Relaxed structures from a DFT study of these cases:
- Mg on In's site with added H near the interface of amorphous HfO2 on amorphous In2O3
- Mg on In's site near the interface of amorphous HfO2 on amorphous In2O3

They can include metastable forms and reference structures, such as a clean host or a free molecule. Learned potentials proposed many of the starting structures, and made any amorphous part.

A periodic cell (Hf40In51MgO158, charge -1), relaxed in r2SCAN:
250
Lattice="11 0 0 0 11 0 0 0 26.2338" pbc="T T T"
O 10.909 9.537 0.035
Hf 7.712 8.233 0.206
O 5.885 9.555 0.203
Hf 5.462 5.621 0.263
O 9.521 7.202 0.258
O 10.977 4.625 0.414
In 9.842 0.281 0.608
O 1.09 0.879 0.562
O 3.817 6.623 0.595
O 7.747 0.92 0.721
In 1.754 5.787 0.73
O 2.715 3.757 0.986
O 2.841 9.73 1.145
In 5.744 0.429 1.351
In 0.768 2.953 1.398
O 3.788 1.349 1.572
In 4.415 8.421 1.567
O 6.468 7.362 1.694
O 8.69 9.399 1.659
O 9.917 2.026 1.866
In 7.95 2.941 2.012
O 5.548 4.736 2.043
In 10.699 8.412 1.951
O 1.484 7.362 2.193
In 2.154 0.206 2.469
O 6.107 2.111 2.6
In 4.191 3.174 2.655
O 1.022 4.828 2.867
O 8.238 4.804 2.994
O 0.219 10.245 3.106
O 5.61 10.157 3.089
O 1.375 2.005 3.278
In 7.472 9.178 3.306
In 6.473 6.005 3.448
O 4.282 7.554 3.515
In 10.147 5.37 3.606
O 9.945 7.477 3.728
In 10.283 1.445 3.889
In 2.379 6.523 3.869
O 8.257 2.063 4.046
O 3.492 4.607 4.157
In 6.34 1.003 4.498
O 2.712 10.565 4.473
O 4.296 2.106 4.561
In 1.586 3.655 4.645
O 7.128 7.629 4.554
O 10.442 3.457 4.711
O 7.955 10.502 4.812
In 4.301 9.085 4.998
In 0.855 9.647 5.093
O 6.416 5.066 5.395
O 2.285 8.087 5.401
In 8.299 3.605 5.506
O 1.265 5.619 5.58
O 10.719 0.491 5.67
O 9.245 5.492 5.694
In 8.943 7.518 5.663
In 4.809 3.759 5.78
O 5.139 10.853 5.991
In 3.215 0.925 6.057
O 6.667 2.441 6.15
O 1.81 2.584 6.436
O 10.389 8.873 6.447
In 9.013 10.54 6.581
O 4.697 8.035 6.798
In 10.772 4.892 7.031
In 2.642 6.731 7.062
O 4.175 5.215 7.207
In 6.018 6.345 7.164
O 7.64 7.855 7.273
O 4.227 2.347 7.393
O 9.65 3.025 7.366
In 0.338 1.524 7.522
O 1.893 10.859 7.485
In 5.983 1.271 7.725
O 7.451 10.773 7.915
O 1.587 4.994 8.14
In 5.927 9.201 8.249
O 10.173 6.462 8.301
O 10.164 10.996 8.374
In 2.93 3.521 8.485
O 7.357 4.978 8.515
In 0.327 9.121 8.583
O 1.765 7.645 8.697
O 4.668 10.886 8.853
In 8.315 6.979 9.105
O 5.939 7.289 9.153
In 8.676 3.317 9.287
O 1.52 2.057 9.353
In 2.65 0.201 9.502
O 6.624 2.241 9.508
O 9.579 8.747 9.728
In 0.707 5.961 9.765
O 10.439 4.236 9.864
In 8.672 10.697 9.95
O 4.039 4.03 10.126
In 6.037 4.387 10.074
O 6.728 9.815 10.293
O 1.351 9.882 10.431
O 9.354 1.675 10.624
In 5.651 0.587 10.712
In 0.343 2.823 11.071
Mg 5.864 7.673 11.089
O 7.819 4.082 11.237
O 7.95 7.116 11.158
O 3.669 0.822 11.258
O 1.616 4.659 11.478
O 0.458 7.083 11.492
O 5.723 5.707 11.677
O 3.673 7.331 11.764
In 9.642 8.17 11.843
In 3.644 5.202 11.902
In 1.997 8.537 11.892
O 8.968 10.188 12.088
O 6.725 0.969 12.405
In 8.241 2.434 12.396
O 1.006 1.549 12.734
In 7.656 5.669 12.695
O 10.201 3.603 12.826
O 5.926 8.639 12.819
In 3.144 1.912 12.911
In 0.203 5.454 13
O 4.415 3.472 13.072
O 0.164 8.992 13.323
In 10.491 10.944 13.319
O 9.444 6.684 13.412
In 7.191 10.155 13.375
O 3.128 9.109 13.602
O 9.257 1.513 14.019
O 7.189 3.455 14.13
O 3.876 5.795 14.077
Hf 4.588 7.768 14.062
O 1.455 4.038 14.254
O 6.483 6.038 14.391
O 3.73 0.918 14.62
Hf 0.111 2.647 14.594
O 8.678 9.26 14.75
Hf 5.295 4.225 14.756
O 0.713 6.464 14.814
In 2.273 10.4 14.924
O 0.524 0.551 15.145
O 6.912 0.362 15.187
Hf 10.394 8.008 15.189
Hf 2.38 5.519 15.538
O 5.842 8.37 15.467
Hf 7.929 2.227 15.62
O 9.659 3.643 15.647
O 1.127 8.893 15.805
O 3.534 3.815 15.918
O 3.296 7.238 16.129
O 9.046 6.537 16.174
Hf 4.906 0.639 16.3
O 5.883 2.631 16.253
Hf 6.96 6.933 16.274
O 3.659 9.991 16.53
O 9.191 0.861 16.626
O 0.91 2.497 16.594
O 5.665 5.369 16.617
Hf 8.123 10.118 16.565
O 9.908 9.116 16.986
Hf 9.326 4.819 17.256
Hf 2.397 8.552 17.333
Hf 0.111 0.854 17.444
O 1.796 5.103 17.422
O 8.014 3.282 17.465
O 7.341 8.472 17.553
O 6.331 10.916 17.555
O 3.646 1.297 17.716
Hf 2.573 3.152 17.668
Hf 6.228 4.069 17.982
O 0.759 7.463 18.134
O 1.271 10.329 18.11
O 7.583 5.698 18.219
O 4.385 3.593 18.551
O 10.586 4.527 18.748
O 8.555 10.267 18.848
O 10.042 1.618 19.039
O 1.462 1.705 18.965
Hf 10.25 8.698 18.974
Hf 6.566 9.703 19.117
O 3.149 9.019 19.264
Hf 2.891 0.151 19.378
Hf 1.242 5.86 19.352
O 5.808 7.901 19.505
O 2.11 3.912 19.66
O 3.192 6.247 19.653
O 9.061 7.339 19.817
O 4.94 10.753 19.894
Hf 0.208 3.001 20.118
O 6.157 4.521 20.082
Hf 7.158 6.464 20.189
Hf 8.94 0.61 20.431
O 10.541 10.055 20.431
Hf 4.088 3.744 20.521
O 7.207 1.842 20.581
O 0.488 7.582 20.624
Hf 4.025 7.681 20.592
O 3.671 1.758 20.764
O 7.181 10.294 21.049
O 0.285 5.018 21.163
O 2 10.78 21.241
O 9.575 2.551 21.328
O 8.445 5.215 21.277
Hf 5.607 0.832 21.49
O 5.505 6.641 21.587
Hf 7.463 3.541 21.802
Hf 9.891 6.634 21.836
Hf 0.896 9.181 21.842
O 1.086 2.546 21.985
O 3.2 4.775 21.993
O 7.835 7.66 21.965
O 5.378 2.914 22.126
O 2.788 8.066 22.137
O 9.268 0.216 22.399
O 10.028 8.604 22.688
O 4.282 10.992 22.73
Hf 2.493 1.134 22.815
Hf 8.04 9.622 22.891
Hf 1.31 4.528 23.01
O 6.506 4.795 23.235
O 0.595 6.518 23.231
Hf 10.242 1.851 23.263
Hf 6.593 6.809 23.398
O 6.801 0.336 23.535
O 8.213 2.794 23.477
Hf 4.463 4.448 23.607
O 6.182 8.843 23.637
O 0.814 0.614 23.74
O 3.02 2.87 23.819
O 9.126 6.354 23.875
O 1.185 9.059 23.905
O 10.745 3.729 23.993
O 4.654 6.449 24.12
Hf 2.668 7.342 24.109
O 2.519 5.277 24.473
Hf 5.063 10.348 24.53
Hf 10.479 7.924 24.72
O 8.601 9.094 24.816
O 3.142 0.478 24.859
O 3.561 8.968 24.937
O 9.403 1.184 25.013
Hf 7.463 1.813 25.083
In 9.399 4.829 25.329
O 4.963 3.953 25.519
O 6.923 6.604 25.477
O 5.496 1.206 25.555
Hf 1.835 10.134 25.613
O 1.273 7.368 25.653
In 3.552 2.301 25.867
O 7.886 3.614 26.155

A periodic cell (Hf40In51MgO158, net moment 1 μB), relaxed in r2SCAN:
250
Lattice="11 0 0 0 11 0 0 0 26.2338" pbc="T T T"
O 10.907 9.537 0.029
Hf 7.715 8.224 0.211
O 5.873 9.552 0.22
Hf 5.468 5.611 0.253
O 9.522 7.208 0.273
O 10.956 4.622 0.426
In 9.836 0.275 0.618
O 1.085 0.88 0.561
O 3.812 6.602 0.573
O 7.739 0.922 0.73
In 1.751 5.77 0.718
O 2.707 3.75 0.985
O 2.829 9.732 1.141
In 5.734 0.426 1.36
In 0.761 2.944 1.39
In 4.39 8.403 1.524
O 3.783 1.348 1.574
O 6.458 7.346 1.672
O 8.688 9.408 1.658
O 9.915 2.023 1.873
In 10.711 8.41 1.933
In 7.942 2.922 2.005
O 5.543 4.732 2.036
O 1.495 7.354 2.177
In 2.15 0.209 2.465
O 6.097 2.111 2.608
In 4.189 3.172 2.655
O 1.014 4.823 2.867
O 8.201 4.75 3.099
O 0.223 10.242 3.1
O 5.618 10.186 3.133
O 1.366 2.004 3.281
In 7.483 9.207 3.309
In 6.414 6.037 3.439
O 4.295 7.551 3.49
In 10.141 5.379 3.584
O 9.961 7.482 3.714
In 10.286 1.453 3.903
In 2.382 6.525 3.854
O 8.256 2.027 4.037
O 3.49 4.616 4.152
In 6.334 1.005 4.506
O 7.134 7.64 4.531
O 2.717 10.574 4.479
O 4.285 2.115 4.573
In 1.587 3.653 4.637
O 10.434 3.472 4.737
O 7.949 10.491 4.852
In 4.309 9.104 4.962
In 0.856 9.643 5.075
In 8.24 3.67 5.381
O 6.369 5.112 5.391
O 2.292 8.087 5.383
O 1.271 5.621 5.574
In 8.95 7.544 5.639
O 10.73 0.491 5.679
O 9.221 5.517 5.673
In 4.785 3.781 5.786
O 5.148 10.868 6.026
In 3.217 0.931 6.068
O 6.661 2.49 6.129
O 1.814 2.588 6.436
O 10.409 8.88 6.452
In 9.025 10.544 6.601
O 4.7 8.072 6.769
In 10.749 4.877 6.971
In 2.61 6.723 7.045
In 6.009 6.4 7.13
O 4.165 5.243 7.232
O 7.651 7.913 7.243
O 4.224 2.374 7.407
O 9.676 3.033 7.409
In 0.329 1.544 7.524
O 1.897 10.873 7.515
In 5.998 1.323 7.717
O 7.467 10.825 7.945
O 1.531 4.967 8.142
In 5.921 9.259 8.184
O 10.149 6.436 8.265
O 10.175 0.006 8.396
In 2.902 3.529 8.483
O 7.347 5.02 8.509
In 0.362 9.153 8.566
O 1.75 7.626 8.69
O 4.688 10.935 8.861
In 8.32 7.014 9.067
O 5.97 7.353 9.124
In 8.649 3.359 9.271
O 1.491 2.079 9.373
In 2.662 0.239 9.51
O 6.611 2.314 9.5
In 0.655 5.962 9.74
O 9.604 8.752 9.718
O 10.328 4.313 10.013
In 5.979 4.453 9.998
In 8.676 10.715 9.953
O 4.008 4.053 10.136
O 6.717 9.825 10.309
O 1.407 9.862 10.419
O 9.296 1.733 10.628
In 5.657 0.633 10.707
Mg 6.026 7.877 11.032
In 0.295 2.82 11.084
O 7.971 7.136 11.147
O 3.672 0.843 11.266
O 7.645 4.173 11.314
O 1.588 4.641 11.479
O 0.505 7.08 11.492
O 5.622 5.876 11.6
O 3.761 7.285 11.836
In 9.685 8.194 11.82
In 3.585 5.123 11.947
In 2 8.541 11.897
O 8.977 10.198 12.069
O 6.735 1 12.397
In 8.216 2.498 12.417
O 0.978 1.559 12.744
In 7.668 5.757 12.727
O 5.973 8.647 12.842
In 3.111 1.91 12.924
O 10.156 3.623 12.853
In 0.195 5.447 12.999
O 4.434 3.449 13.057
O 0.205 8.996 13.304
O 9.458 6.73 13.405
In 7.202 10.195 13.373
In 10.429 10.909 13.411
O 3.159 9.037 13.568
O 9.242 1.528 14.028
O 3.87 5.756 14.073
Hf 4.66 7.711 14.081
O 7.185 3.462 14.174
O 1.46 4.023 14.238
O 6.429 6.058 14.358
O 3.729 0.882 14.598
Hf 0.111 2.636 14.602
O 8.764 9.343 14.718
Hf 5.288 4.189 14.779
O 0.71 6.444 14.812
In 2.283 10.357 14.888
O 6.917 0.354 15.191
O 0.541 0.536 15.154
Hf 10.405 7.999 15.192
Hf 2.378 5.503 15.542
O 5.897 8.363 15.479
Hf 7.934 2.217 15.644
O 9.663 3.633 15.664
O 1.14 8.873 15.792
O 3.532 3.788 15.912
O 3.321 7.22 16.112
O 9.034 6.521 16.152
Hf 4.905 0.612 16.298
O 5.883 2.607 16.27
Hf 6.977 6.915 16.317
O 3.668 9.96 16.492
O 9.203 0.842 16.629
O 0.914 2.488 16.591
O 5.683 5.337 16.604
Hf 8.133 10.108 16.571
O 9.909 9.079 16.982
Hf 9.328 4.805 17.267
Hf 2.412 8.535 17.332
O 1.809 5.087 17.422
Hf 0.128 0.843 17.451
O 8.023 3.264 17.489
O 6.329 10.883 17.547
O 7.364 8.448 17.566
O 3.646 1.269 17.71
Hf 2.576 3.131 17.677
Hf 6.233 4.048 17.994
O 0.771 7.448 18.124
O 1.289 10.312 18.097
O 7.581 5.69 18.216
O 4.389 3.571 18.55
O 10.594 4.516 18.746
O 8.561 10.258 18.839
O 10.052 1.605 19.041
O 1.471 1.691 18.964
Hf 10.254 8.677 18.977
Hf 6.572 9.689 19.126
O 3.166 9.009 19.249
Hf 2.9 0.136 19.388
Hf 1.249 5.848 19.355
O 5.813 7.887 19.5
O 3.198 6.239 19.646
O 2.115 3.899 19.661
O 9.063 7.323 19.817
O 4.949 10.741 19.898
Hf 0.212 2.988 20.125
O 6.16 4.509 20.083
Hf 7.159 6.453 20.201
Hf 8.947 0.598 20.432
O 10.546 10.04 20.426
Hf 4.093 3.727 20.524
O 7.213 1.829 20.581
O 0.492 7.568 20.615
Hf 4.03 7.67 20.593
O 3.675 1.743 20.767
O 7.192 10.281 21.048
O 0.289 5.002 21.161
O 2.001 10.765 21.242
O 9.579 2.537 21.334
O 8.452 5.199 21.275
Hf 5.617 0.82 21.499
O 5.506 6.634 21.585
Hf 7.471 3.527 21.806
Hf 9.898 6.617 21.838
Hf 0.899 9.165 21.842
O 1.089 2.528 21.984
O 3.207 4.765 21.989
O 7.837 7.644 21.967
O 5.385 2.901 22.129
O 2.791 8.056 22.135
O 9.276 0.201 22.401
O 10.03 8.589 22.685
O 4.283 10.977 22.73
Hf 2.499 1.123 22.816
Hf 8.045 9.61 22.892
Hf 1.319 4.514 23.009
O 6.51 4.788 23.229
O 0.606 6.507 23.221
Hf 10.247 1.834 23.27
Hf 6.591 6.803 23.402
O 6.801 0.334 23.528
O 8.224 2.796 23.489
Hf 4.468 4.438 23.604
O 6.183 8.838 23.639
O 0.822 0.601 23.753
O 3.019 2.864 23.813
O 9.14 6.339 23.879
O 1.185 9.047 23.903
O 10.76 3.71 23.997
O 4.657 6.439 24.119
Hf 2.667 7.332 24.11
O 2.522 5.266 24.473
Hf 5.061 10.34 24.531
Hf 10.478 7.913 24.72
O 8.599 9.081 24.815
O 3.148 0.476 24.858
O 3.557 8.961 24.944
O 9.398 1.17 25.018
Hf 7.46 1.803 25.084
In 9.398 4.798 25.311
O 4.969 3.938 25.515
O 6.933 6.595 25.471
O 5.497 1.194 25.557
O 1.265 7.351 25.649
Hf 1.827 10.14 25.601
In 3.552 2.298 25.866
O 7.88 3.61 26.162

A periodic cell (Hf40In51MgO158, charge +1), relaxed in r2SCAN:
250
Lattice="11 0 0 0 11 0 0 0 26.2338" pbc="T T T"
O 10.91 9.544 0.025
Hf 5.442 5.627 0.231
Hf 7.715 8.232 0.217
O 5.868 9.566 0.219
O 9.521 7.227 0.289
O 10.932 4.631 0.442
In 9.826 0.276 0.622
O 1.081 0.892 0.551
O 3.788 6.62 0.564
O 7.731 0.931 0.729
In 1.731 5.78 0.755
O 2.695 3.764 0.98
O 2.823 9.755 1.133
In 5.724 0.441 1.354
In 0.753 2.942 1.367
In 4.372 8.417 1.512
O 3.777 1.367 1.569
O 6.442 7.382 1.675
O 8.687 9.43 1.656
O 9.909 2.031 1.867
In 10.71 8.432 1.931
In 7.936 2.93 1.989
O 5.523 4.76 2.023
O 1.502 7.393 2.188
In 2.145 0.228 2.458
O 6.088 2.134 2.599
In 4.182 3.195 2.647
O 1.012 4.863 2.868
O 8.171 4.756 3.12
O 5.609 10.216 3.141
O 0.219 10.264 3.099
O 1.359 2.028 3.273
In 7.471 9.229 3.299
In 6.36 6.081 3.43
O 4.296 7.564 3.491
In 10.125 5.401 3.559
O 9.954 7.499 3.706
In 10.283 1.479 3.899
In 2.376 6.553 3.864
O 8.252 2.038 4.023
O 3.485 4.641 4.154
In 6.329 1.026 4.492
O 7.12 7.666 4.527
O 2.72 10.593 4.47
O 4.28 2.141 4.569
In 1.581 3.677 4.624
O 10.425 3.506 4.735
O 7.942 10.506 4.85
In 4.312 9.129 4.955
In 0.859 9.668 5.067
In 8.197 3.727 5.302
O 6.336 5.153 5.383
O 2.294 8.113 5.397
O 1.279 5.642 5.585
In 8.941 7.572 5.62
O 10.732 0.517 5.675
O 9.201 5.544 5.67
In 4.767 3.809 5.787
O 5.151 10.896 6.026
In 3.215 0.96 6.05
O 6.654 2.533 6.108
O 1.816 2.619 6.431
O 10.406 8.902 6.444
In 9.024 10.577 6.588
O 4.701 8.099 6.771
In 10.74 4.888 6.942
In 6.008 6.435 7.115
In 2.598 6.741 7.056
O 7.651 7.944 7.235
O 4.165 5.264 7.267
O 4.221 2.398 7.415
O 9.708 3.05 7.442
In 0.332 1.567 7.518
O 1.902 10.901 7.494
In 6.005 1.351 7.689
O 7.475 10.859 7.945
O 1.509 4.984 8.152
In 5.936 9.29 8.152
O 10.141 6.454 8.251
O 10.18 0.018 8.391
In 2.889 3.556 8.473
O 7.337 5.049 8.508
In 0.337 9.154 8.529
O 1.743 7.646 8.711
O 4.709 10.957 8.848
In 8.317 7.03 9.056
O 5.997 7.391 9.137
In 8.638 3.39 9.258
O 1.491 2.105 9.377
In 2.677 0.27 9.464
O 6.6 2.357 9.477
In 0.62 5.982 9.735
O 9.598 8.761 9.729
In 5.944 4.489 9.954
In 8.7 10.747 9.954
O 10.271 4.364 10.08
O 3.992 4.053 10.165
O 6.744 9.874 10.315
O 1.365 9.93 10.362
O 9.274 1.771 10.624
In 5.671 0.681 10.681
Mg 6.136 8.014 11.016
In 0.266 2.822 11.082
O 7.965 7.119 11.157
O 3.678 0.782 11.25
O 7.52 4.212 11.354
O 1.537 4.673 11.461
O 0.508 7.111 11.501
O 5.524 5.946 11.643
O 4.385 6.957 11.771
In 9.641 8.209 11.824
In 1.804 8.703 11.908
In 3.498 4.914 12.038
O 8.963 10.214 12.082
O 6.718 1.052 12.393
In 8.204 2.54 12.413
O 0.993 1.607 12.741
In 7.691 5.755 12.765
In 3.108 1.801 12.926
O 10.128 3.646 12.865
O 6.007 8.679 12.867
In 0.174 5.457 13.008
O 4.445 3.339 13.095
O 0.19 9.007 13.325
O 9.454 6.759 13.424
O 3.152 8.842 13.43
In 7.177 10.257 13.373
In 10.289 10.842 13.596
O 9.233 1.565 14.035
O 3.844 5.705 14.036
Hf 4.747 7.638 14.092
O 7.202 3.49 14.203
O 1.466 4.036 14.214
O 6.386 6.069 14.348
O 3.763 0.738 14.548
Hf 0.139 2.626 14.585
O 8.819 9.399 14.715
Hf 5.289 4.149 14.807
O 0.69 6.417 14.837
In 2.313 10.234 14.831
O 0.597 0.51 15.137
O 6.935 0.35 15.202
Hf 10.4 7.963 15.229
Hf 2.374 5.487 15.548
O 5.934 8.349 15.495
Hf 7.951 2.217 15.657
O 9.685 3.62 15.679
O 1.15 8.833 15.792
O 3.529 3.761 15.907
O 3.347 7.196 16.083
O 9.022 6.502 16.151
Hf 4.904 0.571 16.299
O 5.885 2.582 16.266
Hf 6.984 6.894 16.365
O 3.677 9.907 16.463
O 9.232 0.821 16.614
O 0.936 2.471 16.572
O 5.692 5.301 16.605
Hf 8.137 10.102 16.596
O 9.907 9.045 16.989
Hf 9.336 4.781 17.278
Hf 2.431 8.505 17.346
Hf 0.16 0.826 17.449
O 1.822 5.069 17.424
O 8.032 3.24 17.505
O 6.323 10.848 17.544
O 7.378 8.426 17.587
O 3.645 1.233 17.692
Hf 2.583 3.111 17.683
Hf 6.242 4.023 18.013
O 0.777 7.427 18.12
O 1.31 10.285 18.089
O 7.581 5.672 18.223
O 4.4 3.532 18.551
O 10.606 4.495 18.744
O 8.56 10.254 18.83
O 10.071 1.583 19.035
O 1.486 1.675 18.955
Hf 10.261 8.655 18.99
Hf 6.572 9.672 19.144
O 3.185 8.994 19.246
Hf 2.91 0.115 19.401
Hf 1.256 5.831 19.363
O 5.814 7.87 19.507
O 3.202 6.237 19.632
O 2.125 3.882 19.66
O 9.063 7.309 19.82
O 4.958 10.731 19.903
Hf 0.221 2.97 20.128
O 6.158 4.498 20.088
Hf 7.16 6.44 20.22
Hf 8.955 0.589 20.429
O 10.547 10.024 20.426
Hf 4.1 3.701 20.529
O 7.218 1.818 20.576
O 0.495 7.556 20.613
Hf 4.033 7.65 20.609
O 3.674 1.724 20.775
O 7.204 10.267 21.047
O 0.297 4.986 21.158
O 2.001 10.746 21.241
O 9.585 2.521 21.328
O 8.46 5.182 21.275
Hf 5.631 0.805 21.515
O 5.508 6.625 21.6
Hf 7.478 3.512 21.809
Hf 9.902 6.602 21.846
Hf 0.9 9.149 21.851
O 1.093 2.51 21.981
O 3.217 4.757 21.976
O 7.841 7.629 21.969
O 5.392 2.884 22.131
O 2.787 8.035 22.145
O 9.281 0.19 22.398
O 10.03 8.576 22.687
O 4.28 10.956 22.724
Hf 2.508 1.113 22.814
Hf 8.051 9.6 22.894
Hf 1.328 4.503 23.008
O 6.516 4.78 23.227
O 0.595 6.489 23.223
Hf 10.253 1.817 23.272
Hf 6.609 6.793 23.421
O 6.797 0.333 23.509
O 8.239 2.793 23.489
Hf 4.473 4.436 23.599
O 6.19 8.83 23.643
O 0.83 0.582 23.756
O 3.018 2.862 23.803
O 9.126 6.332 23.884
O 1.184 9.03 23.911
O 10.774 3.693 24.002
O 4.676 6.429 24.15
Hf 2.667 7.325 24.131
O 2.536 5.261 24.455
Hf 5.062 10.335 24.532
Hf 10.475 7.907 24.73
O 8.599 9.079 24.815
O 3.155 0.482 24.851
O 3.554 8.963 24.95
O 9.395 1.155 25.014
Hf 7.459 1.8 25.08
In 9.399 4.778 25.296
O 5.497 1.196 25.545
O 4.965 3.937 25.512
O 6.942 6.593 25.487
Hf 1.821 10.158 25.588
O 1.252 7.326 25.652
In 3.549 2.306 25.86
O 7.879 3.603 26.152

A periodic cell (Hf40In51MgO158, charge -1), relaxed in r2SCAN:
250
Lattice="11 0 0 0 11 0 0 0 26.2338" pbc="T T T"
O 10.884 9.498 0.013
Hf 7.713 8.152 0.209
O 5.843 9.487 0.246
Hf 5.549 5.514 0.327
O 9.521 7.156 0.261
O 10.991 4.583 0.401
O 3.871 6.492 0.541
In 9.841 0.245 0.632
O 1.065 0.843 0.571
In 1.796 5.718 0.595
O 7.734 0.873 0.741
O 2.715 3.697 0.996
O 2.801 9.686 1.118
In 5.728 0.363 1.385
In 0.757 2.926 1.426
In 4.34 8.319 1.461
O 3.775 1.289 1.594
O 6.473 7.221 1.645
O 8.663 9.342 1.665
O 9.896 1.997 1.891
In 10.711 8.335 1.91
In 7.922 2.894 2.044
O 5.563 4.636 2.105
O 1.5 7.264 2.096
In 2.119 0.16 2.456
O 6.093 2.039 2.628
In 4.178 3.089 2.701
O 1.002 4.765 2.892
O 8.25 4.774 2.974
O 0.194 10.192 3.065
O 5.613 10.167 3.198
O 1.36 1.962 3.292
In 7.481 9.192 3.333
O 4.248 7.515 3.431
In 6.491 5.951 3.463
In 10.14 5.344 3.623
In 2.347 6.455 3.809
O 10.018 7.465 3.751
In 10.262 1.438 3.92
O 8.226 2.039 4.089
O 3.485 4.529 4.178
O 7.154 7.592 4.504
O 2.668 10.565 4.5
In 6.32 0.962 4.569
O 4.334 2.019 4.641
O 10.415 3.427 4.75
In 1.558 3.617 4.669
In 4.23 9.054 4.899
O 7.905 10.471 4.903
In 0.782 9.602 5.047
O 2.227 8.055 5.301
O 6.41 5.023 5.426
In 8.287 3.582 5.553
O 1.249 5.596 5.569
O 10.688 0.47 5.689
O 9.223 5.488 5.672
In 8.942 7.516 5.668
In 4.792 3.729 5.821
In 3.193 0.874 6.136
O 6.67 2.387 6.225
O 5.084 10.699 6.15
O 1.812 2.549 6.435
O 10.355 8.894 6.468
O 4.596 7.931 6.692
In 8.962 10.534 6.664
In 10.74 4.95 7.042
In 2.612 6.738 7.011
O 4.16 5.199 7.236
In 6 6.348 7.21
O 7.581 7.901 7.197
O 9.614 3.102 7.412
In 0.309 1.58 7.53
O 4.196 2.341 7.458
O 1.86 10.887 7.597
In 5.981 1.353 7.879
In 5.713 9.299 7.998
O 1.564 5.027 8.134
O 7.375 10.754 8.052
O 10.06 6.474 8.315
O 10.093 0.107 8.391
In 2.955 3.605 8.55
O 7.287 5.111 8.583
O 1.676 7.699 8.585
In 0.352 9.274 8.584
O 4.672 10.949 8.998
In 8.236 7.175 9.118
O 5.952 7.573 9.155
In 8.678 3.473 9.341
O 1.493 2.151 9.355
In 2.641 0.333 9.605
O 6.615 2.367 9.604
In 0.69 6.06 9.72
O 9.559 8.863 9.693
O 10.457 4.331 9.929
In 8.594 10.796 10.001
O 4.042 4.16 10.182
In 6.034 4.49 10.185
O 1.333 9.972 10.444
O 9.322 1.795 10.635
O 6.698 10.022 10.782
In 5.576 0.793 10.869
In 0.339 2.874 11.086
O 7.926 7.319 11.199
Mg 5.695 7.873 11.169
O 3.594 1.116 11.336
O 7.846 4.255 11.294
O 3.593 7.414 11.258
O 1.659 4.713 11.526
O 0.455 7.142 11.454
O 5.738 5.884 11.725
In 9.691 8.265 11.813
In 2.029 8.573 11.834
In 3.661 5.431 11.937
O 9.033 10.281 12.07
In 8.264 2.579 12.429
O 6.712 1.179 12.523
O 0.956 1.587 12.743
In 7.644 5.889 12.723
O 10.228 3.674 12.865
In 3.034 2.237 13.024
In 0.225 5.503 12.95
O 4.44 3.7 13.117
O 5.82 8.623 13.127
In 7.158 10.203 13.155
O 0.209 9.044 13.295
In 10.479 10.988 13.336
O 9.504 6.782 13.42
O 3.114 9.076 13.55
O 9.267 1.575 14.018
O 7.197 3.498 14.169
O 1.59 3.946 14.232
O 3.989 6.081 14.162
O 3.642 1.024 14.599
Hf 0.12 2.664 14.601
O 6.712 6.035 14.581
Hf 4.563 8.089 14.635
O 0.788 6.447 14.743
O 8.737 9.284 14.673
Hf 5.392 4.333 14.79
In 2.241 10.433 14.812
O 6.886 0.354 15.139
O 0.5 0.553 15.141
Hf 10.441 8.031 15.112
Hf 2.438 5.528 15.523
Hf 7.925 2.209 15.604
O 9.684 3.654 15.646
O 1.194 8.841 15.724
O 6.175 8.441 15.837
O 3.591 3.868 15.933
O 3.859 9.769 16.078
Hf 4.923 0.621 16.18
O 5.895 2.614 16.256
O 9.233 6.548 16.275
O 3.349 7.191 16.329
Hf 7.143 6.849 16.436
Hf 8.072 10.076 16.459
O 9.128 0.84 16.587
O 0.888 2.456 16.609
O 5.697 5.37 16.707
O 10.05 9.404 16.899
Hf 9.396 4.752 17.282
Hf 0.082 0.763 17.388
O 1.741 5.072 17.374
Hf 2.298 8.541 17.362
O 8.038 3.244 17.464
O 6.247 10.727 17.477
O 3.666 1.182 17.625
Hf 2.571 3.135 17.638
O 7.841 8.383 17.757
O 1.527 10.431 17.874
Hf 6.238 3.995 17.991
O 0.675 7.508 18.138
O 7.648 5.626 18.246
O 4.399 3.455 18.557
O 10.608 4.466 18.791
Hf 9.922 8.629 18.792
O 8.483 10.389 18.825
O 10.082 1.564 19.036
O 1.499 1.682 18.959
Hf 6.578 9.681 19.113
O 3.176 9.046 19.202
Hf 2.925 0.163 19.359
Hf 1.214 5.84 19.361
O 5.843 7.842 19.375
O 2.13 3.902 19.637
O 3.159 6.265 19.589
O 9.075 7.188 19.895
O 4.967 10.728 19.905
Hf 0.243 2.936 20.125
O 6.141 4.468 20.083
Hf 7.155 6.402 20.202
O 10.511 9.894 20.241
Hf 8.948 0.599 20.424
Hf 4.092 3.678 20.522
Hf 4.035 7.677 20.512
O 7.211 1.796 20.593
O 0.528 7.414 20.665
O 3.674 1.71 20.782
O 7.185 10.24 21.06
O 0.29 4.914 21.19
O 1.939 10.752 21.212
O 9.589 2.489 21.339
O 8.432 5.136 21.296
Hf 5.625 0.777 21.526
O 5.493 6.65 21.515
Hf 0.858 9.099 21.727
Hf 7.453 3.487 21.827
Hf 9.909 6.533 21.832
O 1.096 2.47 21.994
O 3.2 4.722 21.989
O 7.811 7.599 21.985
O 5.378 2.853 22.149
O 2.8 8.06 22.055
O 9.336 0.118 22.37
O 10.023 8.525 22.639
O 4.268 10.929 22.731
Hf 2.478 1.062 22.819
Hf 8.052 9.557 22.877
Hf 1.322 4.448 23.022
O 6.472 4.774 23.209
O 0.643 6.454 23.227
Hf 10.24 1.785 23.28
Hf 6.513 6.794 23.376
O 6.797 0.31 23.523
O 8.215 2.759 23.504
Hf 4.449 4.397 23.619
O 6.17 8.823 23.64
O 0.822 0.595 23.82
O 3.002 2.819 23.819
O 1.166 9.034 23.821
O 9.196 6.285 23.89
O 10.754 3.655 24.003
O 4.584 6.432 23.987
Hf 2.639 7.309 24.016
O 2.508 5.23 24.508
Hf 5.043 10.303 24.537
Hf 10.48 7.872 24.684
O 8.59 9.015 24.798
O 3.147 0.429 24.87
O 3.536 8.916 24.909
O 9.375 1.115 25.018
Hf 7.447 1.763 25.102
In 9.402 4.756 25.327
O 6.899 6.555 25.429
O 4.976 3.897 25.521
O 5.491 1.141 25.578
O 1.288 7.379 25.613
Hf 1.796 10.083 25.563
In 3.541 2.248 25.88
O 7.853 3.586 26.175
